Relaxed structures from a DFT study of CH3C(CH)NH adsorbed on Al/Ni-terminated NiAl(110)

They can include metastable forms and reference structures, such as a clean host or a free molecule. Learned potentials proposed many of the starting structures, and made any amorphous part.

A slab (Al32C3H5NNi32), relaxed in rev-vdW-DF2 with the first 32 atoms held:
73
Lattice="9.9787 0 0 -3.3262 9.408 0 0 0 25" pbc="T T F"
Ni 0 0 6
Al 2.495 0 6
Ni 4.989 0 6
Al 7.484 0 6
Al -0.832 2.352 6
Ni 1.663 2.352 6
Al 4.158 2.352 6
Ni 6.652 2.352 6
Ni -1.663 4.704 6
Al 0.832 4.704 6
Ni 3.326 4.704 6
Al 5.821 4.704 6
Al -2.495 7.056 6
Ni 0 7.056 6
Al 2.495 7.056 6
Ni 4.989 7.056 6
Al 0.832 1.176 8.037
Ni 3.326 1.176 8.037
Al 5.821 1.176 8.037
Ni 8.316 1.176 8.037
Ni 0 3.528 8.037
Al 2.495 3.528 8.037
Ni 4.989 3.528 8.037
Al 7.484 3.528 8.037
Al -0.832 5.88 8.037
Ni 1.663 5.88 8.037
Al 4.158 5.88 8.037
Ni 6.653 5.88 8.037
Ni -1.663 8.232 8.037
Al 0.832 8.232 8.037
Ni 3.326 8.232 8.037
Al 5.821 8.232 8.037
Al -0.815 2.349 10.04
Ni 6.659 2.388 10.035
Ni -1.662 4.702 10.019
Al 0.818 4.663 10.011
Ni 3.325 4.709 10.008
Al 5.827 4.742 10.02
Ni -0.009 7.033 10.05
Al 7.465 7.049 10.038
Ni 6.648 9.403 10.031
Al 7.475 0.006 10.084
Ni 1.707 2.316 10.076
Al 4.171 2.352 10.057
Al 2.483 7.07 10.085
Ni 4.964 7.077 10.053
Al -0.825 9.403 10.098
Ni 1.662 9.405 10.095
Ni 5.027 3.653 11.918
Ni 1.591 5.759 11.904
Ni 8.359 1.229 11.978
Ni -0.003 3.504 11.978
Ni 6.629 5.898 11.982
Ni -1.747 8.167 11.973
Ni 3.372 1.243 12.083
Al 5.89 1.278 12.121
Al 2.491 3.546 12.128
Al 4.122 5.896 12.135
Ni 3.315 8.258 12.06
Al 0.856 1.152 12.17
Al 7.502 3.563 12.172
Al -0.865 5.849 12.177
Al 0.715 8.173 12.154
Al 5.783 8.253 12.18
C 4.504 1.247 13.725
N 1.856 8.361 13.687
H 4.473 2.15 14.344
H 2.142 7.574 14.273
C 5.082 0.159 14.365
C 5.663 0.212 15.746
H 3.415 9.385 15.708
H 5.534 1.202 16.198
H 1.857 8.868 16.393

A slab (Al32C3H5NNi32), relaxed in rev-vdW-DF2 with the first 32 atoms held:
73
Lattice="9.9787 0 0 -3.3262 9.408 0 0 0 25" pbc="T T F"
Ni 0 0 6
Al 2.495 0 6
Ni 4.989 0 6
Al 7.484 0 6
Al -0.832 2.352 6
Ni 1.663 2.352 6
Al 4.158 2.352 6
Ni 6.652 2.352 6
Ni -1.663 4.704 6
Al 0.832 4.704 6
Ni 3.326 4.704 6
Al 5.821 4.704 6
Al -2.495 7.056 6
Ni 0 7.056 6
Al 2.495 7.056 6
Ni 4.989 7.056 6
Al 0.832 1.176 8.037
Ni 3.326 1.176 8.037
Al 5.821 1.176 8.037
Ni 8.316 1.176 8.037
Ni 0 3.528 8.037
Al 2.495 3.528 8.037
Ni 4.989 3.528 8.037
Al 7.484 3.528 8.037
Al -0.832 5.88 8.037
Ni 1.663 5.88 8.037
Al 4.158 5.88 8.037
Ni 6.653 5.88 8.037
Ni -1.663 8.232 8.037
Al 0.832 8.232 8.037
Ni 3.326 8.232 8.037
Al 5.821 8.232 8.037
Al 2.501 0.025 10.046
Ni 5.001 0.001 10.008
Ni 6.636 2.324 9.995
Ni 1.669 2.387 10.007
Al 4.156 2.358 10.028
Al 9.143 2.351 10.017
Al 0.833 4.721 10.044
Ni 3.312 4.708 10.019
Al 2.494 7.056 10.04
Al 4.158 9.387 10.042
Ni -1.66 4.72 10.063
Al 5.81 4.688 10.051
Ni 5.028 7.049 10.104
Ni -0.042 7.072 10.116
Ni 6.641 9.391 10.068
Al -2.496 7.064 10.166
Ni 8.308 1.166 11.916
Ni -0.015 3.522 11.938
Ni 3.366 1.253 11.967
Ni 4.956 3.468 11.976
Ni 1.679 5.898 11.976
Ni 3.325 8.214 11.973
Al 0.836 1.249 12.073
Al 7.462 3.427 12.072
Ni 6.56 5.707 12.057
Al 0.884 8.268 12.146
Ni -1.525 8.433 12.073
Al 5.831 1.153 12.166
Al 2.477 3.55 12.177
Al -0.784 5.841 12.17
Al 4.139 5.846 12.166
Al 5.778 8.223 12.258
N -2.095 6.065 13.575
C -2.84 8.4 13.705
C -2.007 7.378 14.135
H 7.934 5.358 14.319
H -2.792 9.3 14.336
H -0.146 7.03 15.188
C -1.137 7.48 15.359
H -1.004 8.523 15.672
H -1.607 6.925 16.191

A slab (Al32C3H5NNi32), relaxed in rev-vdW-DF2 with the first 32 atoms held:
73
Lattice="9.9787 0 0 -3.3262 9.408 0 0 0 25" pbc="T T F"
Ni 0 0 6
Al 2.495 0 6
Ni 4.989 0 6
Al 7.484 0 6
Al -0.832 2.352 6
Ni 1.663 2.352 6
Al 4.158 2.352 6
Ni 6.652 2.352 6
Ni -1.663 4.704 6
Al 0.832 4.704 6
Ni 3.326 4.704 6
Al 5.821 4.704 6
Al -2.495 7.056 6
Ni 0 7.056 6
Al 2.495 7.056 6
Ni 4.989 7.056 6
Al 0.832 1.176 8.037
Ni 3.326 1.176 8.037
Al 5.821 1.176 8.037
Ni 8.316 1.176 8.037
Ni 0 3.528 8.037
Al 2.495 3.528 8.037
Ni 4.989 3.528 8.037
Al 7.484 3.528 8.037
Al -0.832 5.88 8.037
Ni 1.663 5.88 8.037
Al 4.158 5.88 8.037
Ni 6.653 5.88 8.037
Ni -1.663 8.232 8.037
Al 0.832 8.232 8.037
Ni 3.326 8.232 8.037
Al 5.821 8.232 8.037
Al 2.495 0.019 10.044
Ni 4.974 0.005 10.02
Al 4.158 2.352 10.042
Al 0.838 4.73 10.044
Ni 3.337 4.704 10.009
Al 5.821 4.681 10.042
Ni 4.973 7.026 9.995
Ni 0.005 7.093 10.006
Al 2.493 7.061 10.029
Al 7.481 7.056 10.018
Ni 0.002 0.016 10.064
Ni 6.692 2.344 10.105
Ni 1.622 2.37 10.114
Ni 8.303 4.688 10.066
Al 4.147 9.391 10.05
Al -0.833 2.36 10.165
Ni 6.646 5.865 11.917
Ni -1.679 8.232 11.938
Ni 3.338 1.195 11.979
Ni 4.992 3.51 11.975
Ni 1.702 5.956 11.968
Ni 3.292 8.17 11.976
Ni 8.225 0.997 12.054
Al 2.546 3.564 12.15
Ni 0.135 3.731 12.064
Al -0.827 5.957 12.072
Al 5.8 8.127 12.07
Al 0.872 1.145 12.173
Al 5.803 1.141 12.165
Al 4.167 5.856 12.167
Al 0.814 8.255 12.178
Al 7.452 3.518 12.257
N -0.441 1.339 13.589
C -1.169 3.673 13.715
C -0.384 2.633 14.182
H 9.604 0.613 14.314
H -1.125 4.57 14.35
H 1.451 2.299 15.277
C 0.442 2.714 15.435
H 0.534 3.747 15.793
H -0.035 2.112 16.23

A slab (Al32C3H5NNi32), relaxed in rev-vdW-DF2 with the first 32 atoms held:
73
Lattice="9.9787 0 0 -3.3262 9.408 0 0 0 25" pbc="T T F"
Ni 0 0 6
Al 2.495 0 6
Ni 4.989 0 6
Al 7.484 0 6
Al -0.832 2.352 6
Ni 1.663 2.352 6
Al 4.158 2.352 6
Ni 6.652 2.352 6
Ni -1.663 4.704 6
Al 0.832 4.704 6
Ni 3.326 4.704 6
Al 5.821 4.704 6
Al -2.495 7.056 6
Ni 0 7.056 6
Al 2.495 7.056 6
Ni 4.989 7.056 6
Al 0.832 1.176 8.037
Ni 3.326 1.176 8.037
Al 5.821 1.176 8.037
Ni 8.316 1.176 8.037
Ni 0 3.528 8.037
Al 2.495 3.528 8.037
Ni 4.989 3.528 8.037
Al 7.484 3.528 8.037
Al -0.832 5.88 8.037
Ni 1.663 5.88 8.037
Al 4.158 5.88 8.037
Ni 6.653 5.88 8.037
Ni -1.663 8.232 8.037
Al 0.832 8.232 8.037
Ni 3.326 8.232 8.037
Al 5.821 8.232 8.037
Ni 0.001 0.002 10.017
Ni 1.661 2.346 10.022
Al -0.824 2.363 10.039
Al 0.837 4.698 10.045
Ni 0.001 7.044 10.019
Al 2.481 7.042 10.029
Al -2.488 7.075 10.021
Ni 4.988 7.058 10.011
Al -0.84 9.395 10.032
Ni 4.985 0.009 10.066
Ni 6.662 2.345 10.116
Al 4.173 2.359 10.116
Ni 3.354 4.687 10.056
Al 5.832 4.702 10.054
Ni 8.298 4.704 10.066
Al 4.153 9.407 10.051
Ni 8.346 1.195 11.923
Ni 6.674 6 11.919
Ni 3.289 8.195 11.931
Ni 3.245 1.102 11.953
Ni 0.017 3.537 11.976
Ni 1.647 5.863 11.971
Ni -1.683 8.23 11.973
Ni 4.98 3.693 12.063
Al 4.122 5.939 12.126
Al 5.771 1.128 12.237
Al 0.811 1.177 12.17
Al 2.502 3.507 12.15
Al 7.533 3.543 12.24
Al -0.828 5.891 12.156
Al 0.804 8.198 12.152
Al 5.79 8.266 12.152
C 6.095 3.745 13.72
N 5.944 1.396 14.115
H 6.162 4.697 14.262
C 6.112 2.629 14.594
H 6.082 0.632 14.778
C 6.323 2.817 16.071
H 6.917 3.716 16.275
H 6.822 1.946 16.521
H 5.346 2.939 16.567

A slab (Al32C3H5NNi32), relaxed in rev-vdW-DF2 with the first 32 atoms held:
73
Lattice="9.9787 0 0 -3.3262 9.408 0 0 0 25" pbc="T T F"
Ni 0 0 6
Al 2.495 0 6
Ni 4.989 0 6
Al 7.484 0 6
Al -0.832 2.352 6
Ni 1.663 2.352 6
Al 4.158 2.352 6
Ni 6.652 2.352 6
Ni -1.663 4.704 6
Al 0.832 4.704 6
Ni 3.326 4.704 6
Al 5.821 4.704 6
Al -2.495 7.056 6
Ni 0 7.056 6
Al 2.495 7.056 6
Ni 4.989 7.056 6
Al 0.832 1.176 8.037
Ni 3.326 1.176 8.037
Al 5.821 1.176 8.037
Ni 8.316 1.176 8.037
Ni 0 3.528 8.037
Al 2.495 3.528 8.037
Ni 4.989 3.528 8.037
Al 7.484 3.528 8.037
Al -0.832 5.88 8.037
Ni 1.663 5.88 8.037
Al 4.158 5.88 8.037
Ni 6.653 5.88 8.037
Ni -1.663 8.232 8.037
Al 0.832 8.232 8.037
Ni 3.326 8.232 8.037
Al 5.821 8.232 8.037
Ni 4.992 -0.001 10.011
Al -0.823 2.363 10.039
Al 4.173 2.365 10.021
Ni 6.654 2.354 10.017
Al 0.824 4.707 10.045
Ni 3.315 4.701 10.019
Al 5.812 4.692 10.032
Ni 8.311 4.699 10.022
Al 2.486 7.038 10.029
Al 2.489 0.01 10.053
Ni 9.969 0.007 10.116
Ni 1.669 2.335 10.066
Al -2.493 7.072 10.116
Ni -0.025 7.076 10.056
Ni 5 7.055 10.066
Al 4.158 9.403 10.051
Ni 3.432 1.236 11.919
Ni 8.323 1.211 11.923
Ni 3.304 8.184 11.931
Ni 0.004 3.546 11.976
Ni 4.994 3.508 11.973
Ni 6.61 5.779 11.953
Ni 1.653 5.859 11.97
Al 0.9 8.217 12.126
Ni -1.504 8.278 12.062
Al 0.83 1.226 12.24
Al 5.864 1.158 12.152
Al 2.504 3.535 12.156
Al 7.492 3.509 12.17
Al 4.135 5.843 12.152
Al -0.854 5.88 12.15
Al 5.792 8.169 12.238
C -1.825 9.345 13.72
N 5.988 8.423 14.115
H 2.376 0.317 14.262
C -2.883 8.99 14.594
H 5.221 8.299 14.778
C -2.78 9.25 16.072
H 1.265 0.643 16.286
H 9.548 0.11 16.501
H -2.43 8.336 16.58
